Relaxed structures from a DFT study of one Ne atom in amorphous SiBCN with 8% H (modelled as Si28B24N54C8H10)

They can include metastable forms, forms that only their symmetry keeps from distorting, and reference structures, such as a clean host or a free molecule. Many lattices were held, and may come from another functional. Learned potentials proposed many of the starting structures, and made any amorphous part.

A cell of the film with one added Ne (24 B, 8 C, 10 H, 54 N, 1 Ne and 28 Si atoms), relaxed in r2SCAN+rVV10:
125
Lattice="10.8446 0.0363 -0.2325 0.0377 11.1321 0.0623 -0.2344 0.0622 10.9848" pbc="T T T"
N 6.26 0.468 0.062
N 4.574 4.095 0.099
H 8.771 0.971 0.182
N 8.03 6.85 0.158
B 2.196 7.241 0.268
N 4.083 1.287 0.381
Si 3.384 2.844 0.365
C 7.343 4.067 0.544
N 3.618 7.685 0.495
N 8.39 1.836 0.557
H 0.201 7.723 0.749
B 5.807 4.577 0.852
N 1.156 8.044 0.91
C 1.298 11.091 1.012
B 6.236 9.03 1.291
Si 5.253 0.385 1.447
N 5.754 5.742 1.736
Si 7.283 6.701 1.676
N 5.094 9.813 1.747
Si 1.213 9.464 1.932
N 2.613 2.626 1.984
B 8.093 4.278 1.999
Si 1.553 1.288 2.083
Si 3.939 8.527 2.073
Si 7.777 1.657 2.171
N 6.981 8.287 2.28
N 8.597 0.251 2.59
N 6.112 1.204 2.648
N 8.242 5.624 2.556
H 2.74 5.168 2.769
N 2.669 9.35 2.818
N 8.383 3.154 2.892
H 8.036 10.628 2.974
N -0.014 9.645 3.109
Si 10.131 0.09 3.244
Si 4.89 5.746 3.227
N 0.356 1.455 3.289
N 3.525 4.737 3.256
N 4.397 7.387 3.346
Si 3.282 3.083 3.58
B 6.73 8.336 3.715
Si 5.361 0.902 4.224
Si 7.672 5.767 4.156
B 2.824 9.971 4.178
N 6.048 5.115 4.419
C 3.64 0.118 4.461
B 0.653 2.31 4.452
N 4.713 2.573 4.476
N 7.422 7.401 4.526
N 5.72 9.045 4.511
Si 8.772 3.318 4.608
B 4.646 8.101 4.612
N 2.045 2.623 4.727
Si 0.08 9.238 4.835
N 8.912 5.013 5.02
H 10.445 6.989 4.975
C 10.017 10.86 5.062
N 10.411 2.725 5.214
N 10.11 7.913 5.231
N 7.305 2.817 5.34
Si 5.786 3.662 5.32
C 1.834 9.108 5.287
N 6.736 11.12 5.285
H 7.003 7.426 5.456
B 6.097 9.856 5.63
Si 2.789 1.303 5.732
H 2.644 4.052 5.684
N 3.972 7.889 5.847
Si 8.413 10.839 5.856
B 2.523 7.869 6.004
H 7.362 2.162 6.107
N 2.907 4.879 6.224
B 9.101 7.959 6.228
N 1.406 0.374 6.305
Si 10.57 0.971 6.344
B 8.939 5.325 6.421
B 2.038 10.165 6.396
N 8.479 9.234 6.609
B 1.86 5.579 6.937
N 8.753 6.671 6.935
N 8.854 0.912 6.981
Si 10.693 3.566 6.974
N 5.105 3.813 6.96
N 5.903 9.4 7.051
N 9.115 4.119 7.245
B 3.907 4.631 7.231
N 2.138 7.001 7.18
Si 4.354 8.779 7.293
N 3.112 9.973 7.336
H 5.714 0.613 7.541
C 3.411 1.808 7.516
B 4.915 2.448 7.481
N 6.058 1.568 7.648
N 0.904 4.795 7.765
N 0.305 2.09 7.896
Si 7.43 9.3 7.915
Si 7.706 1.294 8.236
B 3.198 6.774 8.205
Si 3.3 0.121 8.326
B 8.193 6.644 8.256
B 8.367 4.038 8.475
Si 1.834 2.071 8.655
C 3.495 5.267 8.679
N 4.056 7.84 8.684
Ne 0.151 8.979 8.808
N 7.978 5.358 8.927
N 7.72 7.892 8.871
N 7.515 10.734 8.927
N 8.016 2.791 9.198
Si 1.851 4.837 9.325
N 1.921 0.447 9.356
N 4.641 10.98 9.379
B 4.421 5.069 9.929
N 1.985 3.199 10.002
Si 6.185 10.447 9.962
N 5.487 6.045 10.069
Si 4.708 7.625 10.266
B 7.329 7.935 10.254
B 4.737 0.773 10.4
Si 7.125 5.546 10.36
N 1.45 6.111 10.487
B 1.531 0.188 10.616
H 0.435 6.101 10.625
B 7.718 2.901 10.67
C 6.132 8.796 10.723

A cell of the film with one added Ne (24 B, 8 C, 10 H, 54 N, 1 Ne and 28 Si atoms), relaxed in r2SCAN+rVV10:
125
Lattice="10.8446 0.0363 -0.2325 0.0377 11.1321 0.0623 -0.2344 0.0622 10.9848" pbc="T T T"
N 6.258 0.467 0.062
N 4.573 4.095 0.099
H 8.769 0.971 0.184
N 8.029 6.849 0.161
B 2.196 7.243 0.263
N 4.081 1.286 0.38
Si 3.384 2.844 0.365
C 7.34 4.066 0.547
N 3.617 7.685 0.495
N 8.387 1.835 0.56
H 0.2 7.719 0.751
Ne 10.737 4.136 0.881
B 5.805 4.577 0.852
N 1.154 8.045 0.905
C 1.303 11.09 1.015
B 6.235 9.029 1.292
Si 5.252 0.383 1.447
N 5.751 5.742 1.737
Si 7.28 6.7 1.678
N 5.092 9.812 1.748
Si 1.211 9.463 1.931
N 2.618 2.624 1.986
B 8.086 4.277 2.003
Si 1.564 1.282 2.092
Si 3.938 8.526 2.073
Si 7.775 1.656 2.173
N 6.979 8.287 2.282
N 8.596 0.251 2.591
N 6.11 1.202 2.648
N 8.238 5.623 2.559
H 2.736 5.171 2.777
N 2.666 9.345 2.818
N 8.377 3.153 2.896
H 8.037 10.625 2.973
N -0.015 9.646 3.108
Si 10.13 0.091 3.244
Si 4.888 5.745 3.228
N 0.357 1.456 3.289
N 3.523 4.739 3.26
N 4.396 7.386 3.347
Si 3.282 3.084 3.581
B 6.728 8.336 3.717
Si 5.36 0.901 4.224
Si 7.67 5.768 4.159
B 2.821 9.969 4.177
N 6.046 5.114 4.421
C 3.635 0.119 4.457
B 0.652 2.311 4.452
N 4.713 2.572 4.477
N 7.419 7.401 4.529
N 5.717 9.046 4.511
Si 8.769 3.318 4.61
B 4.644 8.1 4.613
N 2.044 2.624 4.728
Si 0.079 9.238 4.835
N 8.91 5.013 5.022
H 10.443 6.989 4.972
C 10.016 10.86 5.062
N 10.41 2.725 5.214
N 10.108 7.912 5.23
N 7.303 2.816 5.343
Si 5.785 3.661 5.321
C 1.833 9.107 5.287
N 6.735 11.119 5.288
H 7.001 7.427 5.459
B 6.096 9.855 5.632
Si 2.787 1.304 5.732
H 2.643 4.055 5.684
N 3.971 7.888 5.848
Si 8.413 10.839 5.859
B 2.522 7.869 6.005
H 7.362 2.164 6.112
N 2.907 4.881 6.225
B 9.103 7.959 6.231
N 1.405 0.374 6.305
Si 10.57 0.972 6.344
B 8.939 5.325 6.423
B 2.037 10.165 6.396
N 8.486 9.235 6.616
B 1.859 5.58 6.938
N 8.753 6.671 6.938
N 8.853 0.913 6.983
Si 10.693 3.567 6.975
N 5.104 3.812 6.96
N 5.906 9.396 7.051
N 9.115 4.118 7.247
B 3.907 4.632 7.231
N 2.136 7.003 7.182
Si 4.354 8.778 7.293
N 3.115 9.974 7.332
H 5.713 0.614 7.546
C 3.41 1.808 7.517
B 4.914 2.448 7.483
N 6.057 1.568 7.652
N 0.904 4.795 7.764
N 0.305 2.09 7.896
Si 7.431 9.299 7.918
Si 7.706 1.294 8.239
B 3.198 6.774 8.206
Si 3.299 0.12 8.326
B 8.194 6.643 8.259
B 8.368 4.037 8.478
Si 1.833 2.07 8.656
C 3.496 5.267 8.677
N 4.057 7.84 8.685
N 7.979 5.357 8.931
N 7.72 7.89 8.874
N 7.514 10.734 8.928
N 8.016 2.79 9.201
Si 1.853 4.837 9.323
N 1.919 0.444 9.356
N 4.64 10.977 9.379
B 4.421 5.069 9.928
N 1.986 3.2 10.002
Si 6.184 10.446 9.963
N 5.487 6.045 10.07
Si 4.708 7.624 10.266
B 7.329 7.934 10.257
B 4.736 0.771 10.399
Si 7.125 5.545 10.362
N 1.451 6.12 10.474
B 1.534 0.188 10.618
H 0.434 6.126 10.591
B 7.715 2.9 10.673
C 6.132 8.795 10.724

A cell of the film with one added Ne (24 B, 8 C, 10 H, 54 N, 1 Ne and 28 Si atoms), relaxed in r2SCAN+rVV10:
125
Lattice="10.8446 0.0363 -0.2325 0.0377 11.1321 0.0623 -0.2344 0.0622 10.9848" pbc="T T T"
N 6.259 0.468 0.065
N 4.574 4.096 0.1
H 8.77 0.972 0.185
N 8.03 6.85 0.161
B 2.195 7.239 0.27
N 4.082 1.287 0.383
Si 3.384 2.844 0.366
C 7.343 4.068 0.547
N 3.617 7.684 0.498
N 8.389 1.836 0.56
H 0.199 7.723 0.749
B 5.806 4.579 0.853
N 1.154 8.045 0.908
C 1.297 11.091 1.013
B 6.235 9.03 1.294
Si 5.252 0.385 1.451
N 5.754 5.745 1.737
Si 7.282 6.702 1.678
N 5.093 9.812 1.75
Si 1.212 9.464 1.933
N 2.61 2.627 1.984
B 8.091 4.279 2.003
Si 1.551 1.289 2.083
Si 3.938 8.526 2.076
Si 7.777 1.658 2.174
N 6.981 8.288 2.283
N 8.597 0.252 2.593
N 8.239 5.625 2.56
N 6.112 1.205 2.651
H 2.761 5.152 2.738
N 2.667 9.348 2.819
N 8.383 3.155 2.896
H 8.035 10.629 2.978
N -0.015 9.645 3.11
Si 10.13 0.09 3.247
N 3.535 4.731 3.249
Si 4.893 5.745 3.229
N 0.355 1.456 3.29
Ne 0.5 5.51 3.312
N 4.396 7.385 3.349
Si 3.283 3.082 3.58
B 6.729 8.337 3.718
Si 5.361 0.901 4.227
Si 7.671 5.769 4.16
B 2.823 9.971 4.179
N 6.048 5.115 4.423
C 3.64 0.118 4.462
B 0.652 2.312 4.453
N 4.712 2.571 4.481
N 7.422 7.402 4.53
N 5.718 9.044 4.513
Si 8.771 3.319 4.611
B 4.644 8.099 4.615
N 2.045 2.624 4.728
Si 0.081 9.238 4.837
N 8.909 5.014 5.024
H 10.446 6.989 4.98
C 10.017 10.86 5.064
N 10.411 2.727 5.215
N 10.11 7.913 5.234
N 7.304 2.817 5.343
Si 5.785 3.661 5.322
C 1.834 9.109 5.288
N 6.736 11.118 5.288
H 7.004 7.428 5.46
B 6.096 9.855 5.633
Si 2.79 1.304 5.733
H 2.641 4.059 5.681
N 3.971 7.888 5.85
Si 8.414 10.839 5.86
B 2.522 7.869 6.006
H 7.361 2.16 6.108
N 2.906 4.885 6.224
B 9.104 7.959 6.234
N 1.407 0.375 6.306
Si 10.571 0.971 6.345
B 8.939 5.326 6.425
B 2.038 10.165 6.397
N 8.486 9.235 6.618
B 1.858 5.581 6.94
N 8.753 6.672 6.939
N 8.854 0.913 6.984
Si 10.693 3.567 6.975
N 5.103 3.814 6.962
N 5.905 9.397 7.052
N 9.115 4.119 7.249
B 3.905 4.633 7.232
N 2.135 7.005 7.184
Si 4.354 8.778 7.295
N 3.114 9.974 7.336
H 5.713 0.615 7.544
C 3.41 1.808 7.519
B 4.914 2.449 7.484
N 6.058 1.569 7.651
N 0.904 4.795 7.766
N 0.305 2.09 7.897
Si 7.43 9.3 7.919
Si 7.706 1.295 8.239
B 3.197 6.775 8.209
Si 3.3 0.121 8.327
B 8.193 6.644 8.26
B 8.367 4.037 8.478
Si 1.834 2.07 8.656
C 3.493 5.269 8.681
N 4.056 7.841 8.687
N 7.977 5.357 8.93
N 7.718 7.891 8.874
N 7.513 10.735 8.929
N 8.015 2.791 9.201
Si 1.85 4.836 9.328
N 1.918 0.444 9.356
N 4.64 10.98 9.381
B 4.42 5.07 9.93
N 1.985 3.198 10.003
Si 6.184 10.447 9.965
N 5.486 6.045 10.071
Si 4.707 7.624 10.268
B 7.328 7.935 10.258
B 4.737 0.773 10.403
Si 7.124 5.546 10.362
N 1.451 6.104 10.496
B 1.529 0.187 10.617
H 0.437 6.09 10.641
B 7.718 2.902 10.673
C 6.131 8.796 10.726

A cell of the film with one added Ne (24 B, 8 C, 10 H, 54 N, 1 Ne and 28 Si atoms), relaxed in r2SCAN+rVV10:
125
Lattice="10.8446 0.0363 -0.2325 0.0377 11.1321 0.0623 -0.2344 0.0622 10.9848" pbc="T T T"
N 6.242 0.487 0.051
N 4.557 4.115 0.085
N 8.013 6.869 0.146
H 8.753 0.991 0.17
B 2.178 7.26 0.253
N 4.065 1.306 0.369
Si 3.367 2.863 0.351
N 8.373 1.856 0.546
C 7.327 4.087 0.533
N 3.6 7.704 0.483
H 0.182 7.745 0.731
B 5.79 4.598 0.839
N 1.137 8.066 0.891
C 1.277 11.111 0.998
B 6.218 9.049 1.279
Si 5.236 0.404 1.437
N 5.738 5.764 1.722
Si 7.266 6.722 1.664
N 5.076 9.832 1.735
Si 1.194 9.484 1.918
N 2.593 2.646 1.969
B 8.077 4.299 1.988
Si 1.531 1.31 2.066
Si 3.921 8.546 2.061
Si 7.761 1.678 2.16
N 6.965 8.308 2.268
N 8.225 5.644 2.544
N 8.58 0.271 2.579
N 6.096 1.225 2.636
H 2.751 5.163 2.704
N 2.65 9.368 2.803
N 8.368 3.175 2.88
H 8.018 10.649 2.965
N -0.032 9.663 3.096
Si 10.113 0.109 3.232
N 3.52 4.748 3.229
Si 4.876 5.765 3.213
N 0.338 1.475 3.276
N 4.38 7.405 3.334
Ne 0.597 5.803 3.444
Si 3.268 3.099 3.564
B 6.713 8.356 3.703
Si 7.656 5.788 4.145
Si 5.345 0.92 4.213
B 2.807 9.99 4.164
C 3.624 0.136 4.448
B 0.636 2.331 4.439
N 6.032 5.134 4.408
N 4.696 2.59 4.467
N 7.407 7.422 4.515
N 5.702 9.064 4.498
Si 8.755 3.339 4.596
B 4.629 8.119 4.6
N 2.029 2.643 4.712
Si 0.064 9.257 4.823
N 8.893 5.033 5.01
H 10.435 7.01 4.979
C 10.001 10.879 5.05
N 10.396 2.747 5.2
N 10.095 7.934 5.224
N 7.288 2.836 5.327
Si 5.77 3.68 5.308
C 1.818 9.127 5.273
N 6.72 11.138 5.274
H 6.989 7.448 5.445
B 6.08 9.874 5.618
Si 2.774 1.323 5.718
H 2.628 4.077 5.665
N 3.955 7.907 5.835
Si 8.397 10.859 5.846
B 2.506 7.888 5.99
H 7.347 2.18 6.094
N 2.892 4.902 6.209
B 9.087 7.98 6.222
N 1.39 0.394 6.29
Si 10.555 0.99 6.331
B 8.922 5.345 6.411
B 2.022 10.184 6.382
N 8.467 9.255 6.604
N 5.088 3.833 6.947
B 1.843 5.599 6.923
N 8.736 6.691 6.925
N 8.837 0.933 6.969
Si 10.677 3.586 6.96
N 5.887 9.418 7.038
N 9.099 4.139 7.234
B 3.89 4.652 7.217
N 2.12 7.022 7.168
Si 4.337 8.797 7.28
N 3.097 9.993 7.321
H 5.697 0.634 7.53
C 3.394 1.827 7.504
B 4.898 2.468 7.469
N 6.041 1.588 7.637
N 0.889 4.814 7.749
N 0.289 2.109 7.882
Si 7.412 9.32 7.905
Si 7.689 1.314 8.224
B 8.176 6.663 8.245
B 3.18 6.794 8.193
Si 3.284 0.14 8.313
B 8.351 4.057 8.464
Si 1.817 2.089 8.64
C 3.477 5.287 8.665
N 4.04 7.859 8.672
N 7.96 5.377 8.916
N 7.701 7.91 8.86
N 7.497 10.754 8.915
N 7.999 2.81 9.186
N 1.901 0.464 9.341
Si 1.834 4.856 9.312
N 4.623 10.999 9.367
B 4.404 5.089 9.915
N 1.969 3.218 9.987
Si 6.167 10.466 9.95
N 5.47 6.064 10.056
B 7.311 7.954 10.243
Si 7.108 5.566 10.348
Si 4.691 7.644 10.253
B 4.72 0.791 10.388
N 1.434 6.125 10.479
B 1.511 0.206 10.601
H 0.42 6.111 10.623
B 7.701 2.921 10.659
C 6.114 8.815 10.711

A cell of the film with one added Ne (24 B, 8 C, 10 H, 54 N, 1 Ne and 28 Si atoms), relaxed in r2SCAN+rVV10:
125
Lattice="10.8446 0.0363 -0.2325 0.0377 11.1321 0.0623 -0.2344 0.0622 10.9848" pbc="T T T"
N 6.262 0.454 0.071
N 4.573 4.083 0.109
H 8.771 0.96 0.192
N 8.025 6.835 0.165
Ne 9.401 9.643 0.198
B 2.198 7.226 0.284
N 4.086 1.277 0.392
Si 3.385 2.833 0.376
N 3.619 7.674 0.506
N 8.393 1.824 0.57
C 7.342 4.054 0.554
H 0.206 7.703 0.774
B 5.806 4.563 0.863
N 1.159 8.03 0.927
C 1.31 11.079 1.028
B 6.236 9.017 1.297
Si 5.256 0.373 1.457
N 5.754 5.728 1.747
Si 7.281 6.688 1.684
N 5.095 9.801 1.755
Si 1.22 9.453 1.949
N 2.615 2.616 1.996
B 8.093 4.269 2.009
Si 1.557 1.277 2.096
Si 3.942 8.515 2.084
Si 7.779 1.649 2.184
N 6.981 8.275 2.286
N 8.596 0.246 2.615
N 8.242 5.614 2.565
N 6.113 1.194 2.658
H 2.738 5.16 2.788
N 2.674 9.337 2.833
N 8.382 3.146 2.903
H 8.029 10.638 3.025
N -0.01 9.637 3.122
Si 4.891 5.733 3.238
Si 10.133 0.081 3.26
N 0.358 1.445 3.301
N 3.525 4.727 3.271
N 4.398 7.373 3.356
Si 3.283 3.073 3.592
B 6.73 8.325 3.721
Si 5.362 0.892 4.235
Si 7.674 5.759 4.165
B 2.828 9.96 4.193
N 6.05 5.105 4.431
C 3.643 0.108 4.476
B 0.653 2.301 4.464
N 4.715 2.563 4.486
N 7.424 7.393 4.534
N 5.718 9.033 4.518
Si 8.772 3.309 4.617
B 4.646 8.087 4.622
N 2.046 2.612 4.739
Si 0.083 9.227 4.848
N 8.913 5.004 5.03
H 10.447 6.978 4.984
C 10.02 10.848 5.077
N 10.412 2.717 5.224
N 10.112 7.901 5.242
N 7.305 2.807 5.35
Si 5.787 3.652 5.331
C 1.836 9.097 5.299
N 6.739 11.106 5.294
H 7.007 7.419 5.465
B 6.096 9.843 5.637
Si 2.789 1.292 5.744
H 2.64 4.043 5.694
N 3.972 7.875 5.857
Si 8.415 10.827 5.87
B 2.523 7.857 6.015
H 7.364 2.152 6.117
N 2.903 4.87 6.237
B 9.105 7.947 6.241
N 1.407 0.363 6.317
Si 10.572 0.958 6.357
B 8.939 5.313 6.432
B 2.039 10.153 6.408
N 8.486 9.222 6.625
N 8.753 6.659 6.946
N 8.854 0.902 6.993
Si 10.692 3.555 6.984
N 5.103 3.804 6.97
B 1.856 5.568 6.951
N 5.904 9.384 7.056
B 3.904 4.622 7.242
N 2.135 6.992 7.193
N 9.113 4.106 7.255
Si 4.354 8.765 7.301
N 3.115 9.962 7.345
H 5.711 0.604 7.547
C 3.409 1.798 7.528
B 4.912 2.439 7.491
N 6.055 1.558 7.654
N 0.901 4.784 7.778
N 0.304 2.078 7.906
Si 7.427 9.287 7.923
Si 7.702 1.282 8.245
B 3.195 6.763 8.217
Si 3.299 0.11 8.336
B 8.189 6.63 8.265
B 8.364 4.024 8.485
Si 1.833 2.059 8.667
C 3.491 5.256 8.691
N 4.056 7.828 8.693
N 7.972 5.344 8.935
N 7.713 7.877 8.878
N 7.505 10.723 8.928
N 8.013 2.777 9.209
Si 1.848 4.825 9.339
N 1.918 0.433 9.367
N 4.639 10.97 9.389
B 4.418 5.058 9.94
N 1.984 3.186 10.014
Si 6.181 10.434 9.968
N 5.483 6.033 10.078
Si 4.706 7.613 10.275
B 7.32 7.918 10.26
B 4.739 0.762 10.41
Si 7.12 5.532 10.368
N 1.451 6.093 10.507
B 1.537 0.176 10.63
B 7.717 2.888 10.682
H 0.438 6.079 10.655
C 6.128 8.783 10.729

A cell of the film with one added Ne (24 B, 8 C, 10 H, 54 N, 1 Ne and 28 Si atoms), relaxed in r2SCAN+rVV10:
125
Lattice="11.104 -0.0794 -0.009 -0.0814 11.1302 0.3757 -0.0096 0.3697 10.8631" pbc="T T T"
Si 5.936 3.828 0.32
N 5.597 5.483 0.296
N 10.892 7.183 0.255
C 2.478 7.533 0.475
N 3.838 10.144 0.509
N 9.078 8.942 0.554
B 8.114 7.818 0.722
N 10.78 3.31 0.755
N 2.266 4.774 0.788
N 10.937 10.317 1.148
H 5.458 5.826 1.255
B 2.197 6.138 1.262
Si 5.73 8.334 1.262
B 9.463 10.146 1.288
C 2.134 1.718 1.38
Si 3.912 2.247 1.396
Si 1.313 3.402 1.436
B 4.814 10.802 1.422
Si 2.925 9.003 1.596
N 8.944 0.025 1.775
Si 10.684 6.449 1.806
N 7.148 7.491 1.803
N 4.612 0.787 1.873
N 6.118 3.349 1.926
B 9.954 3.621 1.929
C 6.004 10.002 1.915
N 9.559 4.999 2.174
N 1.258 6.348 2.386
B 0.463 9.949 2.355
C 4.305 8.199 2.493
N 1.909 10.016 2.61
B 5.055 4.196 2.724
Si 2.075 0.534 2.837
N 3.891 3.358 2.768
N 9.906 7.486 2.827
Si 7.357 10.72 2.88
B 6.969 2.802 2.967
N 9.906 2.615 3.108
B 5.032 9.426 3.106
B 8.465 5.061 3.215
N 5.237 5.459 3.177
Si 10.023 0.107 3.267
B 0.178 2.314 3.337
N 1.149 3.387 3.253
B 9.571 8.772 3.36
N 0.466 0.958 3.477
N 10.641 9.676 3.477
Si 4.91 0.673 3.603
C 6.761 1.222 3.586
N 7.813 3.813 3.6
Si 7.316 7.453 3.595
Si 4.448 6.811 3.719
B 1.491 6.557 3.794
C 8.132 9.07 3.884
Si 2.757 2.944 3.962
B 9.83 6.598 3.974
N 3.187 1.205 4.077
N 8.425 6.174 4.17
N 4.892 10.09 4.403
N 2.832 6.551 4.516
N 8.925 0.107 4.62
Si 9.114 3.12 4.578
C 0.148 6.371 4.636
N 5.859 7.543 4.56
B 7.827 1.117 4.739
H 5.974 4.068 4.997
B 8.11 9.954 5.127
Si 0.633 4.58 5.167
N 2.32 3.89 5.338
Si 5.645 8.94 5.535
N 8.142 2.18 5.659
N 10.247 3.811 5.676
N 5.955 3.574 5.898
Si 2.873 5.434 5.859
H 0.78 9.191 6.139
N 7.092 9.723 6.115
B 7.332 3.192 6.311
Si 0.142 6.931 6.446
Ne 0.663 0.912 6.669
N 4.344 5.374 6.678
N 1.215 5.538 6.769
B 5.08 4.077 6.884
H 8.916 6.702 6.865
N 4.797 8.286 6.867
N 0.722 8.527 6.913
H 7.067 10.234 6.993
Si 9.658 4.5 7.223
N 9.782 6.242 7.153
N 7.993 4.011 7.363
H 4.129 8.881 7.362
Si 4.89 6.728 7.631
H 4.58 1.018 7.848
B 1.051 4.84 8.1
N 5.354 3.527 8.222
N 10.887 4.119 8.458
Si 6.792 4.484 8.548
N 6.324 6.201 8.477
Si 1.174 8.946 8.561
N 4.28 1.246 8.798
N 2.272 5.08 8.822
B 2.443 6.504 8.865
N 3.726 7.05 8.853
N 2.815 9.641 9.003
N 1.25 7.318 9.145
B 4.672 2.603 9.169
H 8.529 7.526 9.604
N 11.022 9.606 9.597
H 9.364 1.415 9.707
N 10.382 1.49 9.67
N 1.783 0.652 9.927
Si 11.011 3.104 9.914
Si 3.175 11.101 9.883
Si 3.721 8.363 9.965
N 1.603 3.05 10.086
N 7.279 3.969 10.112
Si 6.327 6.927 10.08
Si 2.807 4.277 10.21
N 7.966 7.327 10.43
N 5.406 8.398 10.416
Si 0.129 11.244 10.384
H 8.096 4.452 10.498
C 4.374 3.31 10.579
B 1.125 7.586 10.563
B 10.298 8.806 10.677
B 1.884 1.815 10.775

A cell of the film with one added Ne (24 B, 8 C, 10 H, 54 N, 1 Ne and 28 Si atoms), relaxed in r2SCAN+rVV10:
125
Lattice="11.104 -0.0794 -0.009 -0.0814 11.1302 0.3757 -0.0096 0.3697 10.8631" pbc="T T T"
Si 5.935 3.829 0.323
N 5.596 5.484 0.3
N 10.892 7.184 0.259
C 2.478 7.534 0.479
N 3.838 10.146 0.51
N 9.078 8.941 0.559
B 8.114 7.818 0.725
N 10.778 3.311 0.758
N 2.265 4.775 0.791
N 10.936 10.32 1.15
H 5.459 5.827 1.258
B 2.197 6.14 1.266
Si 5.73 8.335 1.265
B 9.462 10.147 1.291
C 2.132 1.719 1.383
Si 3.911 2.248 1.399
Si 1.312 3.404 1.439
B 4.813 10.804 1.424
Si 2.925 9.005 1.598
N 8.943 0.027 1.777
Si 10.684 6.45 1.81
N 7.147 7.492 1.806
N 4.611 0.789 1.875
N 6.117 3.351 1.929
B 9.954 3.622 1.933
C 6.003 10.004 1.918
N 9.559 4.999 2.178
N 1.258 6.349 2.39
B 0.463 9.951 2.357
C 4.304 8.201 2.496
N 1.908 10.018 2.612
B 5.054 4.199 2.727
Si 2.074 0.536 2.841
N 3.89 3.36 2.77
N 9.906 7.487 2.831
Si 7.356 10.722 2.882
B 6.968 2.804 2.97
N 9.905 2.615 3.112
B 5.032 9.428 3.109
B 8.464 5.062 3.219
N 5.236 5.461 3.18
Si 10.022 0.109 3.269
B 0.178 2.315 3.341
N 1.148 3.388 3.256
B 9.571 8.774 3.363
N 0.467 0.959 3.484
N 10.64 9.678 3.479
Si 4.91 0.675 3.606
C 6.76 1.224 3.589
N 7.812 3.814 3.604
Si 7.316 7.455 3.598
Si 4.447 6.813 3.723
B 1.49 6.559 3.798
C 8.131 9.071 3.886
Si 2.756 2.946 3.964
B 9.83 6.599 3.978
N 3.187 1.208 4.079
N 8.425 6.175 4.174
N 4.891 10.092 4.406
N 2.831 6.554 4.519
N 8.924 0.108 4.622
Si 9.113 3.121 4.582
C 0.148 6.372 4.639
N 5.858 7.545 4.563
B 7.826 1.118 4.742
H 5.975 4.069 5.001
B 8.109 9.956 5.13
Si 0.632 4.581 5.169
N 2.32 3.893 5.34
Si 5.644 8.943 5.538
N 8.142 2.181 5.663
N 10.246 3.814 5.679
N 5.955 3.576 5.901
Si 2.873 5.436 5.862
H 0.781 9.192 6.143
N 7.092 9.725 6.118
B 7.331 3.193 6.315
Si 0.142 6.932 6.45
N 4.344 5.376 6.682
N 1.215 5.54 6.773
B 5.08 4.079 6.887
H 8.915 6.703 6.867
N 4.798 8.288 6.871
N 0.722 8.527 6.917
H 7.067 10.237 6.996
Si 9.657 4.502 7.226
N 9.781 6.244 7.156
N 7.993 4.011 7.366
H 4.129 8.882 7.365
Si 4.89 6.73 7.634
H 4.577 1.021 7.85
B 1.051 4.842 8.103
N 5.354 3.528 8.225
N 10.886 4.122 8.462
N 6.324 6.202 8.481
Si 6.791 4.484 8.552
Si 1.174 8.945 8.566
N 4.272 1.25 8.798
N 2.272 5.081 8.825
B 2.444 6.506 8.868
N 3.726 7.052 8.855
N 2.814 9.641 9.006
N 1.249 7.318 9.149
B 4.668 2.605 9.171
H 8.531 7.523 9.608
N 11.021 9.607 9.601
Ne 7.196 11.36 9.641
H 9.364 1.419 9.711
N 10.381 1.492 9.672
N 1.781 0.654 9.93
Si 11.011 3.106 9.917
Si 3.173 11.103 9.886
Si 3.722 8.364 9.968
N 1.602 3.052 10.089
N 7.278 3.969 10.115
Si 6.327 6.928 10.083
Si 2.806 4.279 10.213
N 7.966 7.328 10.434
N 5.407 8.4 10.419
Si 0.127 11.246 10.387
H 8.095 4.452 10.502
C 4.373 3.311 10.582
B 1.125 7.587 10.567
B 10.298 8.806 10.681
B 1.882 1.817 10.778
